Relaxed structures: amorphous Si56Al44 oxynitride with 17% N

A learned potential made each cell by melting and quenching, and DFT then relaxed it at 0 K.

A cell of the glass, with its volume free (Al17N11O53Si22), relaxed in r2SCAN+rVV10:
103
Lattice="10.9219 0 0 0 10.9219 0 0 0 10.9219" pbc="T T T"
N 1.308 2.349 0.114
O 5.255 6.737 0.123
O 5.291 0.888 0.43
Al 5.395 2.65 0.413
O 2.516 4.999 0.409
O 10.122 6.502 0.425
Si 6.894 6.569 0.473
Si 0.028 7.812 0.712
Si 2.261 3.495 0.866
O 9.5 3.46 0.937
Al 2.857 6.533 1.018
O 10.114 9.095 1.202
N 4.962 9.161 1.183
Al 10.798 2.433 1.252
Si 8.043 4.006 1.299
O 3.758 2.954 1.381
N 6.749 2.988 1.596
Si 5.23 10.774 1.63
O 10.106 0.92 1.706
O 1.328 7.356 1.682
N 6.808 6.842 2.148
O 1.227 10.335 2.079
Si 10.489 10.372 2.132
O 1.179 3.53 2.163
Al 5.262 7.743 2.44
O 3.682 0.495 2.453
O 3.645 6.943 2.518
O 8.424 4.772 2.875
N 6.298 0.125 2.955
Al 3.822 2.263 3.022
Al 6.798 1.976 3.123
Si 2.409 10.593 3.096
Al 2.008 7.543 3.372
Al 7.87 6.451 3.58
O 9.345 7.338 3.623
O 2.909 9.167 3.645
O 9.888 9.969 3.58
Al 1.328 4.164 3.788
O 8.266 2.357 3.969
O 5.261 2.481 3.994
O 2.963 3.424 4.044
O 5.397 8.612 3.973
Si 8.962 3.789 4.186
O 1.835 5.868 4.181
O 1.979 0.714 4.258
Si 10.118 8.528 4.313
O 0.755 8.264 4.38
Si 6.036 10.132 4.371
N 10.628 3.833 4.506
Al 3.981 8.908 5.068
Al 4.418 3.649 5.198
O 7.335 9.715 5.252
O 8.261 4.601 5.397
N 4.74 10.516 5.441
O 5.645 4.777 5.535
N 7.27 6.887 5.463
O 3.276 7.45 5.63
Si 1.303 0.815 5.726
O 10.713 0.374 5.778
Si 2.29 6.194 5.763
O 9.441 8.743 5.885
Si 7.755 8.347 6.07
O 1.368 2.374 6.164
Al 10.808 3.403 6.242
Si 7.014 5.317 6.193
O 3.011 4.814 6.281
O 4.011 2.471 6.493
O 0.931 6.562 6.585
Al 4.656 0.863 6.696
Al 9.819 10.265 6.837
O 2.255 10.913 6.806
O 9.398 2.875 6.99
Al 2.526 3.338 7.211
O 0.777 4.25 7.555
O 8.682 0.441 7.701
O 7.568 8.629 7.662
O 7.084 5.002 7.797
O 5.873 0.727 7.882
O 0.091 9.713 7.927
Si 0.5 5.797 7.969
Si 1.601 10.141 8.14
Si 9.285 1.976 8.273
O 2.502 8.794 8.314
O 9.967 6.044 8.565
Si 7.237 0.731 8.706
O 2.489 2.55 8.713
O 10.748 1.72 8.913
O 1.714 6.27 8.969
N 7.862 2.266 9.154
Al 6.927 3.965 9.243
Si 7.078 8.781 9.223
O 5.403 8.734 9.289
O 1.831 0.157 9.425
Si 1.975 7.777 9.433
Si 1.373 1.732 9.507
O 7.385 10.335 9.648
O 5.395 3.507 9.866
Al 9.018 6.269 10.024
N 7.698 7.581 10.213
O 0.73 8.338 10.252
O 3.17 7.738 10.579
Si 4.772 8.274 10.688
N 7.687 5.083 10.848

A cell of the glass, with its volume free (Al17N11O53Si22), relaxed in r2SCAN+rVV10:
103
Lattice="10.7875 0 0 0 10.7875 0 0 0 10.7875" pbc="T T T"
O 1.995 2.889 0.038
Al 4.781 3.696 0.028
O 9.97 4.225 0.106
Si 7.585 9.957 0.415
Si 1.998 4.435 0.564
N 3.581 4.921 0.736
O 3.934 9.965 0.746
O 6.363 0.269 0.783
Si 1.536 1.466 0.806
Al 6.289 7.193 0.795
Al 6.696 2.051 0.959
O 8.889 10.651 1.03
O 7.218 8.565 1.135
O 9.816 6.546 1.168
O 7.269 5.764 1.335
O 5.838 3.511 1.514
O 2.685 1.012 1.873
N 0.26 1.822 1.878
O 1.175 4.587 1.928
Si 3.621 5.937 2.084
Si 8.707 5.857 2.121
O 5.137 6.633 2.064
Al 10.584 3.585 2.188
O 2.441 6.983 2.306
Si 3.595 10.537 2.32
Al 5.96 4.978 2.427
Al 8.726 0.453 2.645
O 7.658 1.954 2.612
O 9.056 4.363 2.565
O 2.869 9.331 3.134
O 4.069 4.913 3.315
O 0.35 8.538 3.34
O 7.358 10.186 3.337
N 4.689 0.529 3.388
Si 1.868 8.053 3.423
O 8.223 6.609 3.501
Si 0.413 1.447 3.621
N 9.934 0.392 3.952
O 0.037 3.072 3.961
Si 6.101 0.137 4.169
Al 7.51 2.929 4.154
N 6.423 4.576 4.242
Al 7.218 8.732 4.491
N 1.754 1.194 4.643
Al 10.392 9.545 4.584
Al 3.588 1.331 4.775
Si 4.628 4.43 4.815
Si 7.417 5.924 4.797
O 2.007 7.271 4.857
O 4.311 2.89 4.985
O 0.143 5.366 5.036
O 6.325 7.198 4.984
O 6.729 1.46 5.123
O 8.863 8.638 5.106
O 8.692 3.653 5.175
O 6 9.724 5.232
Si 10.285 3.89 5.295
Si 0.977 6.504 5.887
O 0.716 9.785 5.91
N 4.159 5.453 6.039
Si 1.739 0.2 6.06
O 8.397 6.149 6.051
N 3.413 0.145 6.261
Al 5.131 7.058 6.443
O 10.62 7.487 6.5
Si 9.036 7.601 6.459
O 0.048 3.269 6.629
Si 6.881 1.183 6.865
O 4.45 8.515 7.07
O 8.287 0.514 7.152
N 1.696 6.016 7.31
Si 4.399 10.094 7.342
O 5.76 0.2 7.449
Si 3.11 5.091 7.381
O 1.266 0.921 7.589
O 6.598 2.608 7.57
O 6.179 6.368 7.635
O 8.317 8.384 7.603
Al 1.174 2.735 7.749
O 2.692 3.541 7.716
Al 8.515 9.957 8.276
O 8.537 4.047 8.527
O 3.819 5.763 8.688
Si 7.072 3.477 8.872
Al 1.22 6.864 8.877
O 10.12 10.247 8.856
Si 5.424 5.958 8.984
O 4.033 10.263 9.042
Si 0.44 0.54 9.051
O 10.739 2.167 9.137
O 10.248 6.681 9.295
O 1.985 8.236 9.54
N 5.89 4.423 9.555
O 7.401 9.964 9.616
Al 9.356 3.103 9.721
O 5.534 7.116 10.092
Al 2.673 9.649 10.125
O 7.708 2.469 10.237
N 1.5 0.291 10.343
O 1.265 5.544 10.343
Al 4.974 0.24 10.395
O 4.956 1.966 10.554
Si 10.389 5.798 10.607

A cell of the glass, with its volume free (Al17N11O53Si22), relaxed in r2SCAN+rVV10:
103
Lattice="10.8836 0 0 0 10.8836 0 0 0 10.8836" pbc="T T T"
Al 10.545 1.182 0.066
O 7.925 8.325 0.085
O 6.467 10.539 0.15
O 8.976 0.407 0.215
Si 2.803 1.923 0.178
O 1.116 2.239 0.186
O 4.088 6.24 0.414
Al 0.084 8.697 0.36
O 7.239 2.207 0.45
O 0.404 10.507 0.546
Si 5.579 6.829 0.564
N 1.889 8.515 0.718
Al 0.375 3.863 0.811
O 2.099 4.529 0.986
Si 6.947 9.244 1.014
Si 1.99 10.14 1.008
O 9.864 2.706 1.053
O 10.365 5.648 1.124
O 6.589 5.795 1.28
O 5.652 8.272 1.295
Si 8.347 2.446 1.635
O 10.199 8.2 1.827
N 3.161 2.218 1.872
Si 2.714 3.784 2.365
O 7.979 3.846 2.351
O 7.721 9.643 2.358
Si 7.549 5.37 2.479
Si 10.24 6.764 2.455
O 2.181 10.63 2.525
O 8.443 1.302 2.76
Si 3.135 0.947 3.055
O 1.208 3.841 3.074
O 3.843 4.645 3.076
N 8.74 6.376 3.17
O 4.585 0.247 3.35
O 0.589 6.39 3.416
Si 8.172 10.735 3.458
O 5.837 2.44 3.791
O 6.721 5.42 3.929
Si 0.899 5.002 4.245
O 9.472 10.302 4.339
Si 5.61 0.967 4.395
O 2.54 1.486 4.434
O 6.958 0.075 4.48
O 4.198 7.201 4.53
Al 3.815 5.536 4.577
Al 6.39 3.773 4.653
Si 7.904 6.515 4.683
O 10.432 4.56 4.935
O 10.52 1.739 5.074
O 7.385 7.954 5.105
O 2.19 5.2 5.169
Si 10.207 0.234 5.538
Al 9.685 3.15 5.512
O 7.9 3.343 5.455
O 5.103 4.596 5.596
Al 3.921 8.28 5.799
Al 2.21 0.689 5.925
O 5.077 1.023 5.915
O 0.746 10.479 6.031
O 8.168 5.851 6.133
O 3.124 9.936 6.119
O 9.2 0.437 6.817
Al 6.907 7.889 6.803
N 5.359 8.898 6.938
Al 8.018 4.327 6.976
Al 4.756 10.601 6.973
Si 5.29 4.947 7.225
N 2.85 7.406 7.189
O 10.872 8.194 7.231
Al 1.569 8.993 7.158
O 2.364 1.75 7.26
O 9.559 3.58 7.323
O 5.691 6.534 7.371
O 6.536 4.108 7.791
N 3.788 4.725 7.843
O 1.385 4.261 7.863
Si 2.435 5.796 7.924
Al 2.914 3.108 8.136
Al 4.558 7.764 8.196
N 8.163 7.936 8.198
Si 9.275 0.517 8.422
Si 9.835 8.376 8.44
Al 10.823 3.437 8.511
O 4.408 0.159 8.589
O 1.933 9.882 8.618
O 7.747 0.871 8.927
O 9.845 9.967 8.917
O 10.328 1.687 9.078
Si 3.296 10.243 9.404
N 2.234 6.139 9.553
Si 7.7 7.312 9.695
O 3.941 8.642 9.659
N 3.369 3.04 9.938
O 6.069 6.998 9.861
N 10.397 7.55 9.877
O 10.646 4.466 9.979
O 8.431 5.854 10.024
Al 3.147 4.807 10.424
Si 10.028 5.976 10.361
Si 7.52 0.793 10.547
Al 2.84 7.485 10.57
N 2.984 0.212 10.854

A cell of the glass, with its volume free (Al16N10O49Si20), relaxed in r2SCAN+rVV10:
95
Lattice="10.589 0 0 0 10.589 0 0 0 10.589" pbc="T T T"
Al 0.555 1.184 0.005
Si 7.926 1.335 0.242
O 4.407 3.558 0.235
Si 5.34 8.821 0.325
N 1.917 2.215 0.594
Al 8.23 7.945 0.772
N 0.517 7.67 0.892
O 0.365 10.359 0.927
O 6.759 4.514 1.002
O 1.069 4.678 1.055
Al 1.65 6.275 1.101
O 4.862 7.509 1.184
O 5.684 10.045 1.269
O 7.705 1.052 1.782
Si 1.537 3.327 1.832
Si 0.172 9.04 1.784
N 7.955 6.666 1.971
O 9.026 9.066 2.129
Si 6.748 5.55 2.233
O 5.344 2.344 2.265
Al 5.995 0.78 2.37
O 2.624 6.801 2.424
Si 4.237 7.047 2.592
O 0.365 2.601 2.713
O 2.779 3.684 2.772
Al 4.458 3.619 2.922
N 5.102 5.556 2.86
O 0.832 9.068 3.341
O 9.911 4.812 3.492
Al 8.86 6.115 3.509
Si 8.373 8.858 3.72
O 7.335 5.163 3.838
N 4.024 8.272 3.766
O 6.803 8.588 3.796
O 5.482 0.135 3.94
Si 10.352 3.368 4.03
Al 2.189 7.796 4.054
O 9.238 7.641 4.346
Si 5.336 9.194 4.37
O 8.936 10.157 4.647
O 5.029 3.625 4.666
Al 5.781 5.252 4.667
O 1.678 6.291 4.713
O 9.283 2.428 4.769
Al 0.134 9.654 4.989
O 0.966 3.733 5.058
Al 8.383 1.24 5.577
O 4.941 6.361 5.589
O 6.742 1.849 5.733
Si 1.208 5.185 5.739
O 1.431 8.619 5.685
Si 5.704 2.991 6.024
O 5.365 8.906 5.999
O 0.322 0.329 6.181
O 10.352 5.644 6.438
O 6.5 4.44 6.475
Si 4.887 7.5 6.681
O 2.001 2.206 6.859
N 2.299 4.906 7.029
O 4.474 2.898 7.072
Si 2.184 8.718 7.149
Si 1.44 0.78 7.281
Si 2.944 3.389 7.331
N 3.403 7.604 7.433
O 8.475 1.035 7.451
N 2.705 10.289 7.453
O 7.804 9.084 7.66
O 5.982 6.902 7.832
Si 9.687 5.215 7.856
Si 6.681 5.349 7.856
O 5.86 0.292 8.019
O 9.674 3.614 8.024
N 8.208 5.953 8.141
Si 7.387 10.526 8.217
Al 9.57 1.996 8.515
O 1.319 8.309 8.578
Al 4.233 10.54 8.574
O 0.541 1.088 8.704
Al 7.651 7.696 8.685
Al 1.925 5.244 8.8
O 2.676 3.61 9.01
O 5.968 4.545 9.049
O 0.222 5.827 8.981
Al 3.141 7.812 9.245
O 3.81 1.37 9.433
Al 0.153 7.544 9.685
N 4.219 9.109 9.732
O 7.857 0.069 9.791
O 9.079 7.951 9.792
O 2.574 6.342 10.052
O 6.869 2.384 10.155
Si 3.239 2.577 10.233
O 9.45 1.903 10.347
O 6.771 8.164 10.296
Si 5.984 3.7 10.449

A cell of the glass, with its volume free (Al16N10O51Si21), relaxed in r2SCAN+rVV10:
98
Lattice="10.5193 0 0 0 10.5193 0 0 0 10.5193" pbc="T T T"
O 1.118 8.504 0.022
Al 1.344 2.051 0.288
Si 6.684 4.015 0.347
Si 2.272 7.413 0.296
O 8.735 9.837 0.531
O 10.109 1.727 0.738
O 8.199 3.258 0.654
O 9.002 6.935 0.674
O 3.658 8.164 0.724
Al 6.984 9.547 0.776
O 5.613 3.03 0.987
O 6.747 5.506 1.005
Al 5.63 1.346 1.417
O 2.417 1.74 1.529
O 2.056 6.403 1.523
O 5.386 9.825 1.577
Si 7.869 6.474 1.687
Al 8.787 2.062 1.994
O 7.272 0.999 2.145
Si 4.151 8.875 2.096
O 7.183 7.922 2.229
O 0.188 4.891 2.397
Si 1.055 6.217 2.733
O 4.66 1.366 2.837
O 2.86 9.599 2.816
Si 3.209 1.984 2.916
O 3.25 3.605 3.037
O 8.354 5.691 3.002
O 0.267 7.503 3.24
O 4.829 7.926 3.225
O 9.072 3.122 3.302
Si 9.49 4.647 3.491
O 9.065 0.557 3.634
Si 7.416 0.465 3.735
Si 6.38 8.081 3.74
O 2.007 5.808 4.022
N 2.473 1.279 4.336
Si 3.08 4.589 4.271
Si 2.363 10.08 4.296
N 6.811 9.585 4.388
O 4.398 5.431 4.56
O 6.879 1.595 4.706
O 0.739 9.811 4.716
O 6.624 4.122 4.759
Al 0.014 8.11 4.835
O 10.062 5.095 4.93
N 6.707 6.855 4.882
Al 10.004 0.576 5.105
Si 5.851 5.46 5.191
O 3.134 9.099 5.352
Si 1.815 2.261 5.619
N 2.248 3.889 5.562
O 0.248 1.97 5.716
Si 6.497 2.787 5.676
N 8.992 8.298 5.657
Al 1.049 5.353 5.756
O 1.218 7.27 5.958
Al 7.661 9.528 6.124
Si 7.857 7.178 6.205
O 5.009 2.591 6.271
O 8.761 0.426 6.448
Si 2.562 8.127 6.553
N 7.641 2.933 6.929
O 5.692 5.265 6.867
O 3.56 6.88 6.906
O 2.43 1.731 7.092
N 8.349 5.832 7.065
N 6.914 8.253 7.202
Si 8.127 1.498 7.572
Al 3.892 2.762 7.56
O 0.654 5.158 7.563
O 6.758 0.585 7.844
Si 4.392 5.786 7.839
N 2.059 9.163 7.785
Al 7.374 4.49 7.858
Si 9.676 5.717 8.058
Al 2.413 0.363 8.287
N 3.518 4.394 8.288
Si 6.058 8.101 8.613
O 4.142 1.231 8.687
O 10.028 7.098 8.826
Al 0.743 8.446 8.812
O 5.02 9.373 8.761
Si 5.537 0.372 8.907
O 9.083 1.658 8.924
Al 1.868 4.824 8.947
O 5.216 6.735 8.89
O 9.805 9.46 8.898
O 9.075 4.506 8.976
O 6.466 4.121 9.281
O 2.214 6.47 9.488
O 1.239 0.784 9.572
O 0.915 3.561 9.923
O 7.086 8.342 9.911
Al 9.874 0.309 9.987
Al 9.558 3.166 9.965
Al 8.968 8.234 10.019
O 6.246 0.621 10.342

A cell of the glass, with its volume free (Al17N11O51Si21), relaxed in r2SCAN+rVV10:
100
Lattice="10.7429 0 0 0 10.7429 0 0 0 10.7429" pbc="T T T"
Si 4.468 9.216 0.058
Al 6.837 0.622 0.222
N 8.329 10.22 0.19
O 5.361 10.504 0.224
O 10.203 1.366 0.316
O 9.65 3.862 0.29
O 2.802 9.487 0.296
O 6.755 4.509 0.412
Si 6.059 3.022 0.454
O 4.473 3.233 0.779
Al 2.632 7.667 0.864
N 4.488 7.919 1.147
N 6.985 2.012 1.384
O 9.005 8.163 1.463
Al 7.989 6.736 1.687
Al 9.207 3.888 1.965
N 1.318 7.692 2.082
Al 8.981 9.852 2.093
O 9.292 5.675 2.198
Si 3.826 3.301 2.263
O 2.262 2.859 2.42
O 6.522 6.671 2.543
Al 0.089 6.489 2.644
Si 5.338 7.837 2.593
O 0.05 10.045 2.573
O 10.528 2.841 2.728
O 8.869 0.79 2.81
O 6.129 9.308 2.771
O 3.93 4.772 2.878
Al 10.567 1.034 3.05
Al 7.503 1.907 3.08
O 4.644 2.202 3.114
O 0.985 5.139 3.112
Si 1.147 3.604 3.342
O 8.008 3.679 3.34
Si 0.906 8.787 3.273
O 8.34 9.283 3.855
N 4.394 7.519 3.981
O 10.37 7.771 3.955
Al 4.361 5.763 4.19
Si 6.788 9.918 4.172
N 6.616 0.862 4.273
Si 4.952 1.236 4.372
O 0.75 0.956 4.486
O 4.084 10.659 4.48
Al 7.637 4.991 4.583
O 1.76 9.133 4.566
O 8.213 6.656 4.724
Si 8.962 8.059 4.836
O 5.823 4.785 4.867
O 1.225 3.392 4.951
Al 4.441 9.016 5.039
O 6.178 9.135 5.414
O 4.673 2.315 5.617
Si 0.767 2.006 5.691
O 3.617 4.827 5.778
Si 4.965 3.848 5.941
O 8.136 4.321 6.083
O 1.849 6.812 6.07
Al 1.832 8.565 6.226
O 9.143 8.854 6.219
O 9.983 2.025 6.262
O 3.595 8.998 6.606
Si 2.716 5.77 6.89
O 1.709 1.77 6.95
O 5.822 3.692 7.345
O 0.649 9.116 7.362
Si 7.503 3.912 7.463
O 3.966 6.509 7.592
O 5.388 0.16 7.737
O 7.841 2.311 7.714
Si 9.824 9.315 7.669
Si 9.419 1.828 7.761
O 1.969 4.885 7.992
Si 4.213 9.785 7.981
Al 5.404 1.842 8.228
Si 2.528 1.486 8.316
N 9.573 0.247 8.381
O 3.794 2.458 8.357
N 2.862 10.598 8.508
O 10.128 2.993 8.731
N 7.871 4.913 8.754
O 9.099 8.381 8.764
Si 4.117 6.931 9.158
N 4.6 8.588 9.18
Al 9.555 4.623 9.437
O 0.001 5.876 9.409
Si 1.558 5.381 9.546
O 5.386 5.991 9.556
O 1.544 1.491 9.675
O 6.199 2.083 9.797
Si 6.861 5.582 9.922
Al 1.771 10.369 9.922
N 2.663 6.612 10.041
Si 9.752 0.11 10.145
Al 0.359 2.721 10.348
O 0.189 9.738 10.292
Al 8.638 8.399 10.407
O 1.515 4.041 10.45
O 7.687 6.838 10.642
